Relaxed crystal structures

YbHCl (P4/nmm), relaxed in r2SCAN:
{"group": "P4/nmm", "origin": 2, "cell": {"a": 3.76, "c": 6.861}, "sites": [["Yb", "2c", 0.25, 0.25, 0.1918], ["H", "2a", 0.75, 0.25, 0], ["Cl", "2c", 0.25, 0.25, 0.651]]}

LiHCl2 (R-3m), relaxed in r2SCAN:
{"group": "R-3m", "cell": {"a": 3.812, "c": 17.287}, "sites": [["Li", "3a", 0, 0, 0], ["H", "3b", 0, 0, 0.5], ["Cl", "6c", 0, 0, 0.4103]]}

LiHCl2 (Fdd2), relaxed in r2SCAN:
{"group": "Fdd2", "cell": {"a": 6.525, "b": 8.157, "c": 11.988}, "sites": [["Li", "8a", 0, 0, 0], ["H", "8a", 0, 0, 0.6288], ["Cl", "16b", 0.263, 1.0094, 0.1403]]}

LiHCl2 (P-421m), relaxed in r2SCAN:
{"group": "P-42_1m", "cell": {"a": 5.819, "c": 4.528}, "sites": [["Li", "2a", 0, 0, 0], ["H", "2c", 0, 0.5, 0.2466], ["Cl", "4e", 0.189, 0.689, 0.2483]]}

LiHCl2 (Pmn21), relaxed in HSE06:
{"group": "Pmn2_1", "cell": {"a": 3.747, "b": 7.342, "c": 5.758}, "sites": [["Li", "2a", 0, 0.3527, 0], ["H", "2a", 0, 0.7681, 0.9614], ["Cl", "2a", 0, 0.6109, 0.2463], ["Cl", "2a", 0, 0.8621, 0.7638]]}

LiHCl2 (Pmn21), relaxed in r2SCANh:
{"group": "Pmn2_1", "cell": {"a": 3.784, "b": 6.426, "c": 5.634}, "sites": [["Li", "2a", 0, 0.2976, 0], ["H", "2a", 0, 0.7725, 0.99], ["Cl", "2a", 0, 0.6045, 0.2513], ["Cl", "2a", 0, 0.8994, 0.7923]]}

Li2HCl (R-3m), relaxed in r2SCAN:
{"group": "R-3m", "cell": {"a": 3.364, "c": 16.112}, "sites": [["H", "3a", 0, 0, 0], ["Cl", "3b", 0, 0, 0.5], ["Li", "6c", 0, 0, 0.2601]]}

MgHCl (P4/nmm), relaxed in r2SCAN:
{"group": "P4/nmm", "origin": 2, "cell": {"a": 3.317, "c": 7.971}, "sites": [["Mg", "2c", 0.25, 0.25, 0.1435], ["H", "2a", 0.75, 0.25, 0], ["Cl", "2c", 0.25, 0.25, 0.695]]}

LiHBrCl (Pmn21), relaxed in r2SCAN:
{"group": "Pmn2_1", "cell": {"a": 3.98, "b": 6.587, "c": 5.859}, "sites": [["Li", "2a", 0, 0.2721, 0], ["H", "2a", 0, 0.7763, 0.9806], ["Br", "2a", 0, 0.6058, 0.2462], ["Cl", "2a", 0, 0.9058, 0.7899]]}
